Relaxed structures from a DFT study of these cases:
- the reaction O-H* + Ru(EtCp)2 → O-Ru(EtCp)* + EtCpH (Ru(EtCp)2 = bis(ethylcyclopentadienyl)ruthenium) at a full inhibitor layer of acetic acid (bound by AcOH + OH* → C2H3O2* + H2O; 4.1 per nm²), less one molecule per cell, on amorphous TiO2 with 4.1 OH per nm²
- bis(ethylcyclopentadienyl)ruthenium adsorbed on a full inhibitor layer of acetic acid (bound by AcOH + OH* → C2H3O2* + H2O; 4.1 per nm²) on amorphous TiO2 with 4.1 OH per nm²
- bis(ethylcyclopentadienyl)ruthenium adsorbed on a full inhibitor layer of acetic acid (bound by AcOH + OH* → C2H3O2* + H2O; 4.1 per nm²), less one molecule per cell, on amorphous TiO2 with 4.1 OH per nm²

They can include metastable forms and reference structures, such as a clean host or a free molecule. Learned potentials proposed many of the starting structures, and made any amorphous part.

A slab (C10H16O80Ti36), relaxed in r2SCAN+rVV10 with the first 47 atoms held:
142
Lattice="13 0 0 -6.5 11.2583 0 0 0 27.5" pbc="T T F"
O 7.145 3.862 6
O -3.152 5.491 6.403
O 4.19 3.112 6.476
O 3.922 0.177 6.751
Ti 8.773 4.061 6.781
O -2.293 8.465 6.923
O 9.6 2.466 7.042
Ti 5.65 3.967 7.069
Ti -2.344 6.75 7.476
Ti 3.905 1.723 7.724
O 5.365 5.664 7.66
Ti -2.189 10.043 7.885
O -0.652 6.258 7.987
Ti 9.406 1.253 8.396
O 8.118 4.448 8.43
O 4.618 8.38 8.356
O 4.009 11.092 8.418
O 5.609 2.754 8.466
O 7.615 0.843 8.588
O 2.293 1.978 8.579
O -0.467 9.516 8.633
O -3.709 9.711 8.83
Ti 5.281 6.845 9.042
O 4.681 0.531 9.054
O -3.212 6.684 9.059
O 7.301 7.459 9.077
O 1.489 4.777 9.332
O 6.505 10.214 9.357
Ti 4.756 9.804 9.48
Ti 6.247 1.338 9.596
Ti 8.244 5.801 9.605
Ti 0.101 5.889 9.558
Ti -5.105 9.102 9.731
O 9.809 2.031 9.945
O 3.756 6.204 9.909
Ti 1.299 1.832 10.098
Ti 0.307 9.35 10.187
O 2.165 9.78 10.227
O -0.526 1.768 10.281
O 6.402 5.481 10.282
O 0.693 7.411 10.531
Ti 2.87 4.807 10.566
O -1.097 5.112 10.661
O 4.293 3.589 10.766
O 5.373 8.192 10.752
O -0.17 11.157 10.923
O 1.778 0.325 10.963
O 8.953 4.971 11.126
Ti 10.96 1.423 11.194
O 6.765 2.584 11.182
O 4.35 10.741 11.241
O 1.827 3.091 11.312
O -1.357 8.939 11.301
Ti 5.791 4.271 11.45
O -4.362 8.71 11.395
Ti -2.414 4.834 11.858
Ti 2.64 10.227 11.93
O 1.959 5.511 12.095
O 8.823 0.803 12.21
O 10.856 2.941 12.257
O 4.697 5.741 12.291
Ti 1.564 7.328 12.273
Ti -2.832 8.534 12.292
O 0.93 9.33 12.336
Ti 5.169 7.673 12.422
O 3.154 8.162 12.352
O -2.457 6.702 12.496
Ti 2.317 0.197 12.73
Ti -0.678 10.369 12.68
Ti 7.474 1.863 12.794
O -2.583 10.539 12.787
O 6.857 7.227 12.976
Ti 1.828 3.508 13.168
O 6.114 4.037 13.407
O 6.31 0.703 13.48
O 5.537 9.294 13.503
O 11.444 0.945 13.604
O 2.299 1.784 13.584
O 0.177 3.719 13.705
O -5.181 10.391 13.7
O -2.27 4.689 13.792
O -3.71 8.167 14.043
Ti 7.448 8.578 14.034
O 3.022 10.068 13.976
Ti -1.428 2.842 14.121
Ti 4.634 5.156 14.068
O 1.236 7.36 14.108
O -0.898 9.059 14.109
O 8.191 2.719 14.302
O 3.122 4.285 14.284
Ti -3.004 6.321 14.334
O 4.26 7.051 14.357
Ti 4.77 10.648 14.529
O 8.377 5.617 14.799
Ti 2.925 8.379 14.81
Ti 7.205 4.294 15.139
Ti -0.27 7.868 15.282
O 0.007 2.028 15.548
O -1.706 6.816 15.494
O 10.562 2.867 15.607
O 5.729 5.457 15.619
H 4.056 1.048 15.676
O 5.827 2.759 15.734
O 6.872 8.082 15.717
H -1.342 10.909 15.831
O 6.189 11.081 15.802
O 4.289 8.983 15.89
C 0.331 0.919 15.997
O 1.409 9.18 15.979
O 10.078 0.3 16.135
C 6.07 1.572 16.058
Ti 8.916 2.287 16.107
Ti 5.319 7.344 16.15
C 4.911 0.64 16.209
O 7.246 1.116 16.285
O 2.9 6.919 16.397
O 0.726 6.503 16.584
H -4.389 11.175 16.573
O 8.103 3.732 16.678
H 2.154 1.693 16.806
C 1.924 6.193 16.782
C 1.543 0.797 16.87
H 1.69 4.112 17.008
O -0.465 8.944 17.027
C 0.742 9.301 17.068
H 4.665 0.542 17.27
C 10.208 0.506 17.388
H 3.294 4.718 17.533
C 2.226 4.919 17.509
H 1.227 0.645 17.905
O 9.541 1.463 17.886
H 4.841 10.001 17.861
O 5.338 7.168 17.961
C 1.368 9.798 18.311
H 1.419 10.888 18.255
C 4.598 10.972 18.28
H 12.02 0.283 18.415
H 6.179 7.101 18.424
H 2.38 9.402 18.386
H 1.834 4.99 18.525
H 0.769 9.51 19.171
H 4.128 10.889 19.259

A slab (C10H16O80Ti36), relaxed in r2SCAN+rVV10 with the first 47 atoms held:
142
Lattice="13 0 0 -6.5 11.2583 0 0 0 27.5" pbc="T T F"
O 7.145 3.862 6
O -3.152 5.491 6.403
O 4.19 3.112 6.476
O 3.922 0.177 6.751
Ti 8.773 4.061 6.781
O -2.293 8.465 6.923
O 9.6 2.466 7.042
Ti 5.65 3.967 7.069
Ti -2.344 6.75 7.476
Ti 3.905 1.723 7.724
O 5.365 5.664 7.66
Ti -2.189 10.043 7.885
O -0.652 6.258 7.987
Ti 9.406 1.253 8.396
O 8.118 4.448 8.43
O 4.618 8.38 8.356
O 4.009 11.092 8.418
O 5.609 2.754 8.466
O 7.615 0.843 8.588
O 2.293 1.978 8.579
O -0.467 9.516 8.633
O -3.709 9.711 8.83
Ti 5.281 6.845 9.042
O 4.681 0.531 9.054
O -3.212 6.684 9.059
O 7.301 7.459 9.077
O 1.489 4.777 9.332
O 6.505 10.214 9.357
Ti 4.756 9.804 9.48
Ti 6.247 1.338 9.596
Ti 8.244 5.801 9.605
Ti 0.101 5.889 9.558
Ti -5.105 9.102 9.731
O 9.809 2.031 9.945
O 3.756 6.204 9.909
Ti 1.299 1.832 10.098
Ti 0.307 9.35 10.187
O 2.165 9.78 10.227
O -0.526 1.768 10.281
O 6.402 5.481 10.282
O 0.693 7.411 10.531
Ti 2.87 4.807 10.566
O -1.097 5.112 10.661
O 4.293 3.589 10.766
O 5.373 8.192 10.752
O -0.17 11.157 10.923
O 1.778 0.325 10.963
O 8.954 4.97 11.124
Ti 10.96 1.422 11.194
O 6.765 2.584 11.182
O 4.352 10.739 11.241
O 1.826 3.091 11.312
O -1.357 8.939 11.3
O -4.362 8.71 11.395
Ti 5.79 4.272 11.451
Ti -2.414 4.832 11.858
Ti 2.642 10.22 11.929
O 1.959 5.51 12.095
O 8.825 0.799 12.212
O 10.858 2.939 12.256
O 4.695 5.744 12.291
Ti 1.564 7.329 12.275
O 3.153 8.16 12.33
Ti -2.832 8.533 12.292
O 0.929 9.329 12.336
Ti 5.165 7.676 12.423
O -2.457 6.701 12.496
Ti 2.318 0.197 12.731
Ti -0.677 10.368 12.681
Ti 7.476 1.858 12.791
O -2.583 10.537 12.786
O 6.854 7.227 12.976
Ti 1.828 3.509 13.168
O 6.11 4.041 13.407
O 6.309 0.702 13.48
O 5.536 9.295 13.505
O 11.442 0.944 13.606
O 2.302 1.784 13.583
O 0.179 3.717 13.709
O -5.181 10.392 13.7
O -2.271 4.687 13.79
O -3.71 8.165 14.043
Ti 7.448 8.577 14.032
O 3.02 10.058 13.979
Ti -1.429 2.84 14.121
Ti 4.63 5.161 14.068
O 1.241 7.363 14.113
O -0.897 9.057 14.11
O 8.188 2.718 14.298
O 3.12 4.286 14.284
Ti -3.004 6.319 14.332
O 4.253 7.057 14.358
Ti 4.768 10.646 14.531
O 8.376 5.617 14.795
Ti 2.921 8.38 14.832
Ti 7.202 4.296 15.136
Ti -0.27 7.866 15.283
O -1.703 6.81 15.49
O 0.011 2.022 15.552
O 10.561 2.863 15.606
O 5.728 5.46 15.617
H 4.053 1.054 15.667
O 5.824 2.764 15.732
O 6.874 8.081 15.716
H -1.35 10.913 15.84
O 6.182 11.075 15.805
O 4.291 8.984 15.9
C 0.329 0.911 16.003
O 1.407 9.183 15.996
O 10.07 0.299 16.138
C 6.065 1.577 16.056
Ti 8.912 2.287 16.103
C 4.904 0.648 16.207
Ti 5.322 7.344 16.153
O 7.24 1.118 16.283
O 2.903 6.921 16.413
H -4.368 11.189 16.527
O 0.728 6.505 16.593
O 8.103 3.734 16.673
C 1.925 6.196 16.796
C 1.539 0.776 16.876
H 2.128 1.688 16.869
H 1.797 4.105 16.925
O -0.479 8.942 17.026
C 0.726 9.306 17.078
H 4.652 0.56 17.268
C 10.197 0.508 17.39
C 2.225 4.918 17.515
H 3.295 4.773 17.642
H 1.225 0.546 17.897
O 9.531 1.467 17.885
H 4.823 10.001 17.871
O 5.356 7.17 17.964
C 1.336 9.815 18.323
H 1.388 10.905 18.257
C 4.585 10.975 18.286
H 12.009 0.284 18.417
H 6.201 7.149 18.425
H 2.347 9.42 18.415
H 1.719 4.92 18.481
H 0.725 9.537 19.178
H 4.116 10.9 19.266

A slab (C24H34O80RuTi36), relaxed in r2SCAN+rVV10 with the first 47 atoms held:
175
Lattice="13 0 0 -6.5 11.2583 0 0 0 30" pbc="T T F"
O 7.145 3.862 6
O -3.152 5.491 6.403
O 4.19 3.112 6.476
O 3.922 0.177 6.751
Ti 8.773 4.061 6.781
O -2.293 8.465 6.923
O 9.6 2.466 7.042
Ti 5.65 3.967 7.07
Ti -2.344 6.75 7.475
Ti 3.905 1.723 7.724
O 5.365 5.664 7.66
Ti -2.189 10.043 7.885
O -0.652 6.258 7.987
Ti 9.406 1.253 8.396
O 8.118 4.448 8.43
O 4.618 8.38 8.356
O 4.009 11.092 8.418
O 5.609 2.754 8.466
O 7.615 0.843 8.588
O 2.293 1.978 8.579
O -0.467 9.516 8.633
O -3.709 9.711 8.83
Ti 5.281 6.845 9.042
O 4.681 0.531 9.054
O -3.212 6.684 9.059
O 7.301 7.459 9.077
O 1.489 4.777 9.332
O 6.505 10.214 9.357
Ti 4.756 9.804 9.48
Ti 6.247 1.338 9.596
Ti 8.244 5.801 9.605
Ti 0.101 5.889 9.558
Ti -5.105 9.102 9.731
O 9.809 2.031 9.945
O 3.756 6.204 9.909
Ti 1.299 1.832 10.098
Ti 0.307 9.35 10.187
O 2.165 9.78 10.227
O -0.526 1.768 10.281
O 6.402 5.481 10.282
O 0.693 7.411 10.531
Ti 2.87 4.807 10.566
O -1.097 5.112 10.661
O 4.293 3.589 10.766
O 5.373 8.192 10.752
O -0.17 11.157 10.923
O 1.778 0.325 10.963
O 8.957 4.958 11.12
Ti 10.96 1.404 11.183
O 6.765 2.586 11.188
O 4.358 10.732 11.241
O 1.822 3.089 11.313
O -1.351 8.938 11.301
O -4.395 8.709 11.405
Ti 5.784 4.283 11.461
Ti -2.41 4.809 11.851
Ti 2.653 10.155 11.93
O 1.95 5.5 12.103
O 8.827 0.747 12.239
O 3.139 8.138 12.189
O 10.869 2.911 12.265
O 4.675 5.743 12.291
Ti 1.561 7.328 12.29
Ti -2.844 8.523 12.264
O 0.925 9.325 12.339
Ti 5.142 7.677 12.42
O -2.451 6.691 12.464
Ti 2.331 0.212 12.73
Ti -0.683 10.369 12.683
Ti 7.485 1.823 12.77
O -2.587 10.521 12.776
O 6.823 7.211 12.966
Ti 1.844 3.519 13.167
O 6.109 4.085 13.423
O 6.287 0.709 13.477
O 5.531 9.302 13.502
O 11.413 0.912 13.649
O 2.353 1.804 13.578
O 0.196 3.686 13.74
O -5.186 10.437 13.706
O -2.252 4.68 13.781
O -3.688 8.171 14.001
Ti 7.454 8.598 13.973
O 3.025 9.933 14.031
Ti -1.42 2.82 14.123
Ti 4.616 5.217 14.086
O 1.241 7.388 14.144
O -0.868 9.111 14.155
O 8.183 2.708 14.276
O 3.128 4.304 14.291
Ti -2.995 6.325 14.295
O 4.204 7.083 14.357
Ti 4.75 10.612 14.553
O 8.389 5.616 14.78
Ti 2.933 8.336 15.022
Ti 7.193 4.312 15.107
Ti -0.273 7.881 15.292
O -1.725 6.834 15.468
O 0.027 1.976 15.57
O 10.575 2.854 15.611
O 5.744 5.47 15.643
O 6.968 8.148 15.642
H 4.027 1.099 15.687
O 5.817 2.787 15.754
H -1.394 10.941 15.849
O 6.136 11.042 15.857
C 0.309 0.863 16.039
Ti 8.908 2.282 16.05
O 4.302 8.938 16.039
C 6.049 1.593 16.065
O 1.395 9.136 16.144
O 10.015 0.295 16.169
C 4.876 0.678 16.221
O 7.219 1.121 16.28
Ti 5.463 7.355 16.262
H 1.412 3.984 16.524
O 2.844 6.75 16.471
H -4.344 11.198 16.455
O 8.123 3.731 16.649
O 0.642 6.47 16.592
C 1.812 6.043 16.724
C 1.515 0.695 16.913
H 2.055 1.631 17.028
H 8.774 6.386 17.064
O -0.549 8.927 17.069
H 3.021 4.325 17.213
C 1.979 4.63 17.198
C 0.645 9.305 17.17
H 4.627 0.593 17.284
C 10.131 0.521 17.419
H 7.599 8.71 17.694
H 1.212 0.301 17.886
O 9.48 1.499 17.896
H 5.118 4.367 17.924
O 5.749 7.256 17.946
H 4.703 9.99 17.938
C 8.623 6.81 18.045
H 1.532 4.53 18.189
H -3.718 8.875 18.218
C -4.635 8.27 18.328
H 1.226 10.988 18.269
C 4.503 10.984 18.33
H 11.951 0.259 18.427
C 1.179 9.906 18.413
H 2.19 9.537 18.588
H 3.486 6.37 18.78
H 7.371 3.318 18.877
C 5.5 4.515 18.924
C 9.05 6.188 19.236
H 9.564 5.241 19.317
Ru 6.906 6.163 19.331
H 0.526 9.678 19.251
H 4.045 10.955 19.318
C 6.699 3.964 19.422
C 3.651 6.145 19.833
C 7.942 8.135 19.774
C 4.922 5.371 19.949
H 6.413 9.57 19.984
H 2.825 5.498 20.154
C 8.613 7.019 20.327
H 4.423 8.108 20.269
H -5 10.138 20.437
H 2.675 7.946 20.522
C 7.324 9.274 20.516
C 3.637 7.442 20.631
C 6.9 4.493 20.736
C 5.788 5.334 21.065
H 7.737 4.274 21.382
H 8.743 6.797 21.377
H 3.795 7.271 21.698
H 5.648 5.858 21.997
C 7.014 9.004 21.981
H 6.357 8.137 22.078
H 6.515 9.859 22.439
H -5.077 8.805 22.551

A slab (C17H24O80RuTi36), relaxed in r2SCAN+rVV10 with the first 47 atoms held:
158
Lattice="13 0 0 -6.5 11.2583 0 0 0 30" pbc="T T F"
O 7.145 3.862 6
O -3.152 5.491 6.403
O 4.19 3.112 6.476
O 3.922 0.177 6.751
Ti 8.773 4.061 6.781
O -2.293 8.465 6.923
O 9.6 2.466 7.042
Ti 5.65 3.967 7.07
Ti -2.344 6.75 7.475
Ti 3.905 1.723 7.724
O 5.365 5.664 7.66
Ti -2.189 10.043 7.885
O -0.652 6.258 7.987
Ti 9.406 1.253 8.396
O 8.118 4.448 8.43
O 4.618 8.38 8.356
O 4.009 11.092 8.418
O 5.609 2.754 8.466
O 7.615 0.843 8.588
O 2.293 1.978 8.579
O -0.467 9.516 8.633
O -3.709 9.711 8.83
Ti 5.281 6.845 9.042
O 4.681 0.531 9.054
O -3.212 6.684 9.059
O 7.301 7.459 9.077
O 1.489 4.777 9.332
O 6.505 10.214 9.357
Ti 4.756 9.804 9.48
Ti 6.247 1.338 9.596
Ti 8.244 5.801 9.605
Ti 0.101 5.889 9.558
Ti -5.105 9.102 9.731
O 9.809 2.031 9.945
O 3.756 6.204 9.909
Ti 1.299 1.832 10.098
Ti 0.307 9.35 10.187
O 2.165 9.78 10.227
O -0.526 1.768 10.281
O 6.402 5.481 10.282
O 0.693 7.411 10.531
Ti 2.87 4.807 10.566
O -1.097 5.112 10.661
O 4.293 3.589 10.766
O 5.373 8.192 10.752
O -0.17 11.157 10.923
O 1.778 0.325 10.963
O 8.953 4.969 11.124
Ti 10.962 1.417 11.192
O 6.753 2.593 11.191
O 4.352 10.735 11.24
O 1.823 3.094 11.307
O -1.358 8.94 11.284
O -4.376 8.709 11.4
Ti 5.779 4.292 11.469
Ti -2.415 4.834 11.858
Ti 2.645 10.212 11.932
O 1.958 5.505 12.097
O 8.831 0.793 12.198
O 10.871 2.943 12.248
O 4.681 5.728 12.316
Ti 1.548 7.324 12.279
Ti -2.831 8.53 12.279
O 0.924 9.331 12.332
Ti 5.17 7.664 12.427
O 3.144 8.151 12.378
O -2.456 6.698 12.489
Ti 2.328 0.223 12.727
Ti -0.685 10.374 12.666
Ti 7.481 1.848 12.769
O -2.587 10.547 12.761
O 6.836 7.217 12.999
Ti 1.842 3.531 13.156
O 6.134 4.089 13.447
O 6.308 0.705 13.47
O 5.528 9.304 13.494
O 11.439 0.941 13.588
O 2.336 1.816 13.575
O 0.193 3.742 13.699
O -5.186 10.445 13.706
O -2.288 4.683 13.797
O -3.701 8.175 14.015
Ti 7.464 8.619 14.01
O 3.007 10.064 13.976
Ti -1.404 2.836 14.098
Ti 4.653 5.17 14.119
O 1.192 7.355 14.098
O -0.931 9.065 14.08
O 8.203 2.708 14.274
O 3.148 4.298 14.279
Ti -3.032 6.322 14.324
O 4.279 7.048 14.377
Ti 4.755 10.641 14.52
O 8.351 5.621 14.829
Ti 2.917 8.359 14.814
Ti 7.23 4.265 15.182
Ti -0.315 7.884 15.269
O 0.062 2.019 15.503
O -1.763 6.844 15.487
H 4.044 1.061 15.613
O 10.604 2.811 15.59
O 5.847 2.73 15.705
O 6.981 8.213 15.697
O 5.719 5.418 15.787
H -1.394 10.889 15.77
O 6.143 11.097 15.816
O 4.256 8.996 15.889
C 0.331 0.909 15.987
C 6.069 1.53 16.003
Ti 8.954 2.204 16.023
O 1.383 9.166 15.962
C 4.887 0.627 16.145
Ti 5.401 7.434 16.127
O 10.046 0.279 16.154
O 7.236 1.059 16.235
O 2.792 6.837 16.34
H 1.628 4.056 16.5
H -4.389 11.156 16.52
O 0.603 6.528 16.57
O 8.206 3.657 16.654
C 1.791 6.139 16.686
C 1.531 0.751 16.87
H 2.134 1.655 16.869
O -0.503 8.989 17
C 0.716 9.302 17.05
H 4.638 0.533 17.206
C 2.011 4.766 17.238
C 10.167 0.484 17.413
H 3.068 4.573 17.421
O 5.338 7.24 17.844
H 1.206 0.517 17.887
O 9.501 1.446 17.895
H 4.751 9.952 17.903
H 1.418 4.634 18.144
Ru 5.646 5.264 18.057
H 6.618 2.501 18.209
C 1.354 9.757 18.303
H 1.402 10.849 18.288
C 4.548 10.94 18.304
H 11.995 0.216 18.401
H 2.368 9.361 18.357
C 6.259 3.318 18.809
H 4.048 3.011 18.877
C 4.912 3.6 19.153
H 8.133 4.474 19.161
H 0.762 9.439 19.157
C 7.07 4.374 19.321
H 4.098 10.896 19.295
H 3.962 7.422 19.816
H 2.794 5.173 19.938
C 4.874 4.81 19.954
C 6.225 5.274 20.06
H 6.546 6.185 20.543
C 3.655 5.418 20.565
C 3.742 6.928 20.764
H 2.802 7.315 21.162
H 3.475 4.924 21.529
H 4.531 7.19 21.47

A slab (C24H34O80RuTi36), relaxed in r2SCAN+rVV10 with the first 47 atoms held:
175
Lattice="13 0 0 -6.5 11.2583 0 0 0 30" pbc="T T F"
O 7.145 3.862 6
O -3.152 5.491 6.403
O 4.19 3.112 6.476
O 3.922 0.177 6.751
Ti 8.773 4.061 6.781
O -2.293 8.465 6.923
O 9.6 2.466 7.042
Ti 5.65 3.967 7.069
Ti -2.344 6.75 7.475
Ti 3.905 1.723 7.724
O 5.365 5.664 7.66
Ti -2.189 10.043 7.885
O -0.652 6.258 7.987
Ti 9.406 1.253 8.396
O 8.118 4.448 8.43
O 4.618 8.38 8.356
O 4.009 11.092 8.418
O 5.609 2.754 8.466
O 7.615 0.843 8.588
O 2.293 1.978 8.579
O -0.467 9.516 8.633
O -3.709 9.711 8.83
Ti 5.281 6.845 9.042
O 4.681 0.531 9.054
O -3.212 6.684 9.059
O 7.301 7.459 9.077
O 1.489 4.777 9.332
O 6.505 10.214 9.357
Ti 4.756 9.804 9.48
Ti 6.247 1.338 9.596
Ti 8.244 5.801 9.605
Ti 0.101 5.889 9.558
Ti -5.105 9.102 9.731
O 9.809 2.031 9.945
O 3.756 6.204 9.909
Ti 1.299 1.832 10.098
Ti 0.307 9.35 10.187
O 2.165 9.78 10.227
O -0.526 1.768 10.281
O 6.402 5.481 10.282
O 0.693 7.411 10.531
Ti 2.87 4.807 10.566
O -1.097 5.112 10.661
O 4.293 3.589 10.766
O 5.373 8.192 10.752
O -0.17 11.157 10.923
O 1.778 0.325 10.963
O 8.95 4.963 11.122
Ti 10.961 1.422 11.193
O 6.763 2.585 11.181
O 4.353 10.741 11.241
O 1.825 3.09 11.313
O -1.356 8.935 11.308
O -4.366 8.71 11.395
Ti 5.79 4.272 11.45
Ti -2.417 4.829 11.854
Ti 2.644 10.22 11.929
O 1.959 5.51 12.094
O 8.824 0.796 12.213
O 10.855 2.937 12.257
O 4.694 5.745 12.293
Ti 1.575 7.331 12.271
O 3.164 8.164 12.337
Ti -2.837 8.531 12.291
O 0.934 9.329 12.335
Ti 5.171 7.675 12.422
O -2.471 6.696 12.491
Ti 2.319 0.199 12.732
Ti -0.678 10.36 12.688
Ti 7.472 1.853 12.789
O -2.585 10.532 12.79
O 6.857 7.223 12.978
Ti 1.819 3.51 13.167
O 6.107 4.039 13.409
O 6.303 0.7 13.478
O 5.539 9.297 13.502
O 11.439 0.95 13.615
O 2.293 1.787 13.589
O 0.167 3.719 13.704
O -5.182 10.396 13.698
O -2.288 4.681 13.788
O -3.711 8.162 14.044
Ti 7.444 8.58 14.032
O 3.029 10.062 13.984
Ti -1.444 2.85 14.128
Ti 4.628 5.157 14.067
O 1.253 7.368 14.102
O -0.877 9.068 14.125
O 8.182 2.709 14.298
O 3.114 4.291 14.281
Ti -3.019 6.317 14.329
O 4.271 7.056 14.375
Ti 4.783 10.652 14.535
O 8.374 5.599 14.834
Ti 2.933 8.394 14.84
Ti 7.191 4.276 15.145
Ti -0.256 7.85 15.277
O -1.696 6.806 15.455
O -0.022 2.058 15.567
O 10.536 2.872 15.616
O 5.712 5.436 15.631
H 4.043 0.998 15.67
O 5.808 2.731 15.719
O 6.867 8.089 15.704
O 6.203 11.103 15.804
O 4.295 8.986 15.905
H -1.358 10.869 15.906
C 0.322 0.952 16.013
C 6.053 1.545 16.049
O 1.422 9.157 16.01
O 10.086 0.292 16.13
Ti 8.898 2.258 16.103
Ti 5.322 7.326 16.147
C 4.894 0.618 16.229
O 7.23 1.087 16.269
O 2.921 6.893 16.434
O 0.75 6.432 16.501
H -4.4 11.228 16.639
O 8.066 3.689 16.688
C 1.941 6.122 16.718
H 2.135 1.753 16.811
C 1.526 0.858 16.899
H 1.626 4.041 16.864
H -3.503 8.487 16.946
O -0.454 8.878 17.047
C 0.744 9.257 17.097
H 4.634 0.58 17.291
H 3.288 4.544 17.293
H 9.836 5.08 17.297
C 10.201 0.492 17.385
C 2.232 4.8 17.36
H 1.202 0.74 17.936
O 9.501 1.425 17.882
H -0.723 4.178 17.948
H -4.791 9.278 17.86
H 4.925 10.041 17.85
O 5.386 7.189 17.953
C -3.853 8.728 17.953
C -2.515 5.5 18.051
H 8.128 6.867 18.338
C 1.353 9.764 18.345
H 1.354 10.856 18.304
C 4.614 10.987 18.28
H 1.916 4.836 18.405
C -1.227 5.012 18.414
H -3.103 9.376 18.416
H 2.384 9.418 18.41
H 11.996 0.351 18.455
H 4.722 6.755 18.495
C -4.068 7.46 18.781
C -2.835 6.621 18.879
H 0.77 9.435 19.202
H 4.128 10.856 19.246
C -0.733 5.831 19.476
H 8.113 3.173 19.698
C -1.724 6.824 19.761
H -4.404 7.737 19.785
H 0.218 5.727 19.981
Ru -2.562 4.851 20.127
H 10.446 1.944 20.16
C 8.823 3.44 20.466
H -1.654 7.595 20.515
H 0.177 3.032 20.572
C 10.07 2.787 20.715
H -0.386 1.444 21.1
C 0.01 2.401 21.448
C 8.703 4.519 21.395
H 7.875 5.209 21.464
C 10.735 3.46 21.789
H 0.969 2.204 21.929
C 9.879 4.532 22.207
C -0.958 3.08 22.411
H -0.495 3.979 22.828
H -2.907 5.227 23.006
H -1.147 2.413 23.262
